Relaxed structures from a DFT study of a free-standing (101) film of 5 cation layers cut from polar orthorhombic (Pmn21) HfO2; indexed on a 3.4 × 5.1 × 3.8 Å cell, bare, faces named by its polarization as cut

They can include metastable forms, forms that only their symmetry keeps from distorting, and reference structures, such as a clean host or a free molecule. Many lattices were held, and may come from another functional. Learned potentials proposed many of the starting structures, and made any amorphous part.

A film (10 Hf and 20 O atoms), relaxed in r2SCAN+rVV10:
30
Lattice="5.0933 0 0 0 5.1313 0 0 0 25.9" pbc="T T F"
O 3.489 2.279 6.984
O 0.942 2.85 6.985
Hf 4.982 1.566 8.026
Hf 2.435 3.564 8.026
O 3.352 0.256 8.905
O 0.806 4.873 8.905
O 1.429 2.358 9.426
O 3.975 2.771 9.427
Hf 2.855 1.342 10.546
Hf 0.309 3.788 10.546
O 1.546 0.099 11.575
O 4.092 5.03 11.574
O 4.08 2.495 11.927
O 1.533 2.634 11.927
Hf 0.261 1.138 12.935
Hf 2.808 3.992 12.935
O 3.499 0.628 13.891
O 0.952 4.502 13.891
O 1.022 1.946 14.648
O 3.568 3.184 14.648
Hf 2.874 1.499 15.63
Hf 0.327 3.63 15.63
O 4.207 0.023 16.468
O 1.661 5.106 16.468
O 1.556 2.546 17.078
O 4.102 2.584 17.078
Hf 0.269 0.959 17.905
Hf 2.815 4.171 17.906
O 3.747 0.46 18.915
O 1.201 4.67 18.916

A film (10 Hf and 20 O atoms), relaxed in r2SCAN+rVV10:
30
Lattice="5.0933 0 0 0 5.1313 0 0 0 26.6" pbc="T T F"
O 3.913 0.606 7.015
O 1.328 3.136 7.109
Hf 2.664 4.493 7.902
Hf 0.099 1.875 7.986
O 1.226 0.427 8.788
O 3.721 3.011 8.81
O 3.546 0.245 9.677
O 0.962 2.718 9.864
Hf 4.524 3.857 10.602
Hf 2.086 1.263 10.723
O 0.72 0.001 11.436
O 3.629 2.383 11.704
O 3.349 4.92 12.215
O 1.226 2.226 12.528
Hf 4.814 0.938 13.123
Hf 2.498 3.483 13.456
O 0.986 4.773 14.011
O 4.04 2.412 14.38
O 3.68 5.004 14.848
O 1.649 2.641 15.232
Hf 0.12 3.923 15.771
Hf 2.914 1.341 16.105
O 1.371 0.095 16.65
O 4.379 2.474 16.991
O 4.099 4.991 17.577
O 1.981 2.235 17.882
Hf 0.557 0.959 18.487
Hf 3.245 3.49 18.688
O 1.758 4.754 19.356
O 4.488 2.233 19.585
